Relaxed structures: F-43m InSb(110) on P-4m2 Ga2AsP(100) [zincblende (110)]

2 cells of InSb(110) on 3 of Ga2AsP(100), with [001] along [011]; the film is strained by +4.3% and +3.8% in the plane and −2.6% along its normal. The learned potential PET-MAD placed the film on the substrate, for up to three pairs of terminations. DFT then relaxed up to 6 Å on each side of the interface, with the rest of the substrate held and the rest of the film rigid, and the same atoms of each slab alone.

The interface (18 As, 36 Ga, 20 In, 18 P and 20 Sb atoms), relaxed in r2SCAN+rVV10:
112
Lattice="3.9122 5.5611 0 -7.8245 5.5611 0 0 0 57.6" pbc="T T F"
As 0 0.17 6.703
As -3.912 5.731 6.703
As 0 5.731 6.703
Ga -5.869 4.547 7.439
Ga -1.956 4.547 7.439
Ga 1.956 4.547 7.439
Ga 0.007 1.435 8.825
Ga -3.906 6.996 8.825
Ga 0.007 6.996 8.825
P -1.951 2.784 8.972
P -5.863 8.345 8.972
P -1.951 8.345 8.972
As 0.004 0.038 10.865
Ga -1.952 4.15 10.923
Ga 1.96 4.15 10.923
As -3.908 5.599 10.865
As 0.004 5.599 10.865
Ga -1.952 9.711 10.923
Ga 0 1.439 12.85
P -1.956 2.781 12.85
P 1.956 2.781 12.85
Ga -3.912 7 12.85
Ga 0 7 12.85
P -1.956 8.342 12.85
As 0 0 14.806
Ga -1.956 4.122 14.806
Ga 1.956 4.122 14.806
As -3.912 5.561 14.806
As 0 5.561 14.806
Ga -1.956 9.683 14.806
Ga 0 1.439 16.762
P -1.956 2.781 16.762
P 1.956 2.781 16.762
Ga -3.912 7 16.762
Ga 0 7 16.762
P -1.956 8.342 16.762
As 0 0 18.718
Ga -1.956 4.122 18.718
Ga 1.956 4.122 18.718
As -3.912 5.561 18.718
As 0 5.561 18.718
Ga -1.956 9.683 18.718
Ga 0 1.439 20.675
P -1.956 2.781 20.675
P 1.956 2.781 20.675
Ga -3.912 7 20.675
Ga 0 7 20.675
P -1.956 8.342 20.675
As 0 0 22.631
Ga -1.956 4.122 22.631
Ga 1.956 4.122 22.631
As -3.912 5.561 22.631
As 0 5.561 22.631
Ga -1.956 9.683 22.631
Ga -0.018 1.445 24.567
P -1.943 2.792 24.585
P 1.936 2.775 24.586
Ga -3.913 7.002 24.581
Ga 0.018 6.99 24.618
P -1.953 8.331 24.575
As -3.884 5.509 26.483
As 3.841 5.536 26.5
Ga -1.988 9.715 26.487
Ga -1.89 4.112 26.553
Ga 1.91 4.077 26.571
As 0.004 5.651 26.661
P -5.815 8.093 28.407
Ga 0.02 1.324 28.508
Ga -3.781 6.818 28.516
P -2.061 8.482 28.5
P -1.85 2.935 28.622
Ga 0.092 7.219 28.622
In -2.574 5.086 30.19
Sb -3.113 10.216 30.177
In 1.972 3.76 30.608
Sb 0.173 5.906 30.87
Sb 0.731 2.006 32.642
In -2.233 1.896 32.758
Sb -3.282 4.529 32.859
In -6.079 4.862 32.874
In 1.701 3.303 34.989
Sb 0.691 6.034 34.99
In -2.212 6.083 34.989
Sb -3.221 8.815 34.99
In -2.212 1.913 37.237
Sb 0.691 1.863 37.238
Sb -3.221 4.644 37.238
In -6.124 4.693 37.237
In 1.701 3.303 39.485
Sb 0.691 6.034 39.486
In -2.212 6.083 39.485
Sb -3.221 8.815 39.486
In -2.212 1.913 41.734
Sb 0.691 1.863 41.734
Sb -3.221 4.644 41.734
In -6.124 4.693 41.734
In 1.701 3.303 43.982
Sb 0.691 6.034 43.982
In -2.212 6.083 43.982
Sb -3.221 8.815 43.982
In -2.212 1.913 46.23
Sb 0.691 1.863 46.231
Sb -3.221 4.644 46.231
In -6.124 4.693 46.23
In 1.687 3.275 48.52
Sb 0.666 5.988 48.463
In -2.225 6.056 48.52
Sb -3.246 8.769 48.463
In -1.945 2.3 50.119
In -5.857 5.08 50.119
Sb 0.779 1.989 50.909
Sb -3.133 4.769 50.909

The strained slab of F-43m InSb(110) alone (20 In and 20 Sb atoms), relaxed in r2SCAN+rVV10:
40
Lattice="3.9122 5.5611 0 -7.8245 5.5611 0 0 0 33.6" pbc="T T F"
Sb 0.775 6.174 6.502
Sb -3.139 8.952 6.501
In 1.961 3.703 7.294
In -1.951 6.483 7.293
Sb 0.66 1.828 8.948
In -2.232 1.896 8.888
Sb -3.252 4.609 8.949
In -6.144 4.676 8.888
In 1.694 3.314 11.179
Sb 0.684 6.045 11.18
In -2.219 6.094 11.179
Sb -3.228 8.825 11.18
In -2.219 1.923 13.427
Sb 0.684 1.874 13.428
In -6.131 4.704 13.427
Sb -3.228 4.654 13.428
In 1.694 3.314 15.675
Sb 0.684 6.045 15.676
In -2.219 6.094 15.675
Sb -3.228 8.825 15.676
In -2.219 1.923 17.924
Sb 0.684 1.874 17.924
In -6.131 4.704 17.924
Sb -3.228 4.654 17.924
In 1.694 3.314 20.172
Sb 0.684 6.045 20.172
In -2.219 6.094 20.172
Sb -3.228 8.825 20.172
In -2.219 1.923 22.42
Sb 0.684 1.874 22.421
In -6.131 4.704 22.42
Sb -3.228 4.654 22.421
In 1.68 3.286 24.71
Sb 0.659 5.999 24.653
In -2.232 6.067 24.71
Sb -3.253 8.779 24.653
In -1.952 2.31 26.308
In -5.864 5.091 26.308
Sb 0.772 1.999 27.099
Sb -3.14 4.78 27.099

The interface (18 As, 36 Ga, 20 In, 18 P and 20 Sb atoms), relaxed in r2SCAN+rVV10:
112
Lattice="3.9122 5.5611 0 -7.8245 5.5611 0 0 0 57.6" pbc="T T F"
P -1.956 2.947 6.674
P 1.956 2.947 6.674
P -1.956 8.508 6.674
Ga -0.001 1.808 7.215
Ga -3.914 7.369 7.215
Ga -0.001 7.369 7.215
Ga -1.951 4.116 8.742
Ga 1.961 4.116 8.742
Ga -1.951 9.678 8.742
As -3.907 5.553 8.786
As 0.005 5.552 8.786
As -3.907 11.114 8.786
P -1.955 2.796 10.743
P 1.958 2.796 10.743
P -1.955 8.357 10.743
Ga 0.002 1.443 10.757
Ga -3.91 7.005 10.757
Ga 0.002 7.005 10.757
As 0 0 12.704
Ga -1.956 4.122 12.704
Ga 1.956 4.122 12.704
As -3.912 5.561 12.704
As 0 5.561 12.704
Ga -1.956 9.683 12.704
Ga 0 1.439 14.66
P -1.956 2.781 14.66
P 1.956 2.781 14.66
Ga -3.912 7 14.66
Ga 0 7 14.66
P -1.956 8.342 14.66
As 0 0 16.616
Ga -1.956 4.122 16.616
Ga 1.956 4.122 16.616
As -3.912 5.561 16.616
As 0 5.561 16.616
Ga -1.956 9.683 16.616
Ga 0 1.439 18.572
P -1.956 2.781 18.572
P 1.956 2.781 18.572
Ga -3.912 7 18.572
Ga 0 7 18.572
P -1.956 8.342 18.572
As 0 0 20.528
Ga -1.956 4.122 20.528
Ga 1.956 4.122 20.528
As -3.912 5.561 20.528
As 0 5.561 20.528
Ga -1.956 9.683 20.528
Ga 0 1.439 22.484
P -1.956 2.781 22.484
P 1.956 2.781 22.484
Ga -3.912 7 22.484
Ga 0 7 22.484
P -1.956 8.342 22.484
Ga 1.935 4.138 24.392
Ga -1.951 9.705 24.408
Ga -1.944 4.133 24.453
As -3.913 5.578 24.481
As 0.009 5.586 24.458
As 3.896 5.563 24.45
P 1.885 2.747 26.334
P -1.929 8.288 26.276
Ga -0.065 1.418 26.439
Ga -3.93 7.061 26.442
P -1.955 2.859 26.451
Ga 0.046 6.996 26.455
Ga 1.805 4.458 27.881
Ga -1.818 9.515 28.233
As -3.865 10.91 28.298
Ga -1.837 4.304 28.383
As -3.964 5.661 28.436
As 0.025 5.844 28.612
In -0.847 8.433 30.466
In -0.038 0.814 30.705
Sb -1.798 3.058 30.702
Sb -4.993 5.918 30.946
In -0.45 4.635 32.674
Sb 2.518 4.78 32.695
Sb -1.415 7.324 32.949
In -4.202 7.734 32.938
In -0.365 0.572 35.02
Sb -1.375 3.303 35.02
In -4.277 3.353 35.02
Sb -5.287 6.084 35.02
In -0.365 4.743 37.268
Sb 2.537 4.693 37.268
In -4.277 7.523 37.268
Sb -1.375 7.474 37.268
In -0.365 0.572 39.516
Sb -1.375 3.303 39.517
In -4.277 3.353 39.516
Sb -5.287 6.084 39.517
In -0.365 4.743 41.764
Sb 2.537 4.693 41.765
In -4.277 7.523 41.764
Sb -1.375 7.474 41.765
In -0.365 0.572 44.012
Sb -1.375 3.303 44.013
In -4.277 3.353 44.012
Sb -5.287 6.084 44.013
In -0.365 4.743 46.261
Sb 2.537 4.693 46.261
In -4.277 7.523 46.261
Sb -1.375 7.474 46.261
Sb -1.4 3.257 48.493
Sb -5.312 6.038 48.493
In -0.379 0.544 48.55
In -4.291 3.325 48.55
In -0.098 5.13 50.149
In -4.011 7.91 50.149
Sb 2.626 4.819 50.94
Sb -1.287 7.599 50.94
